Hexagonal Zr3Nb3Sn2Pb from first principles

This crystal was built from Zr3Ti3Sn2Si (P-62m; itself a constructed crystal) by replacing Si by Pb, then replacing Ti by Nb.

Our DFT code relaxed the cell in r2SCAN, with our DFT code's soft PAW datasets, plane waves to 500 eV, Gaussian smearing of 0.1 eV. That geometry also served for the hybrid HSE03+SOC (our DFT code). A copy was also relaxed with the hybrid HSE06 (our DFT code) and PBEsol (our DFT code).

Computing times, on virtual CPUs of a shared AMD EPYC server
Method | k-points | One run
r2SCAN (our DFT code) | 5×5×8 | 57 s on 1 CPU
r2SCAN (VASP) | 5×5×8 | not given
PBEsol (our DFT code) | 5×5×8 | 40 s on 1 CPU
OFR2 (VASP) | 5×5×8 | not given
HSE03+SOC (our DFT code) | 5×5×8 | 2.8 min on 16 CPUs
HSE06 (our DFT code) | 5×5×8 | 66 s on 6 CPUs
PBEsol+DMFT (w2dynamics) | 10×6×6 | not given
One run is the wall time to compute the 9-atom cell from scratch, at fixed geometry with those k-points, plus any analysis of its bands, orbitals and charges, which differs between methods. DMFT's k-points and times are for primitive cells, which can have fewer atoms, and one run covers its bands and all the iterations of its loop.

HSE06 tends to make a metal's bands too wide and its moments too large, so a GGA is often nearer to measurement. HSE03+SOC tends to make a metal's bands too wide and its moments too large, so a GGA is often nearer to measurement. HSE03 is the screened hybrid HSE with about the range that was first printed for it, which is shorter than HSE06's. The density of states is a broadened average over interpolated bands, and can be 20% or more from the value at the Fermi level itself.

The crystal is hexagonal (P-62m). Its primitive cell in JSON:
{"lattice_angstrom": [[7.6706, 0.0, 0.0], [-3.8353, 6.643, 0.0], [0.0, 0.0, 3.8008]], "species": ["Pb", "Nb", "Nb", "Nb", "Zr", "Zr", "Zr", "Sn", "Sn"], "fractional": [[0.0, 0.0, 0.0], [0.7323, 0.0, 0.5], [0.2677, 0.2677, 0.5], [0.0, 0.7323, 0.5], [0.3974, 0.0, 0.0], [0.6026, 0.6026, 0.0], [0.0, 0.3974, 0.0], [0.3333, 0.6667, 0.5], [0.6667, 0.3333, 0.5]]}

Formation energy (eV/atom): r2SCAN gives −0.190, HSE06 gives −0.205, PBEsol gives −0.173
Volume per atom (Å³): r2SCAN gives 21.52, HSE06 gives 21.24, PBEsol gives 20.93
Density of states within 0.4 eV of E_F (states/eV per atom): r2SCAN gives 0.95, HSE06 gives 0.77, PBEsol gives 0.99, HSE03+SOC gives 0.82

It has no band gap in r2SCAN, and the states at the Fermi level are mainly Nb d and Zr d. It has none in HSE03+SOC or HSE06 either. Dynamical mean-field theory (PBEsol+DMFT in w2dynamics; U = 3 eV and J = 0.48 eV on Nb d) describes the paramagnet at 600 K. Such results depend on U and J. The paramagnet is a Fermi liquid. It has a mass enhancement of 1.2 and no large unscreened d moment.

At 0 K, the machine-learned potential PET-OMat-S finds no imaginary vibration in a supercell of 18 atoms.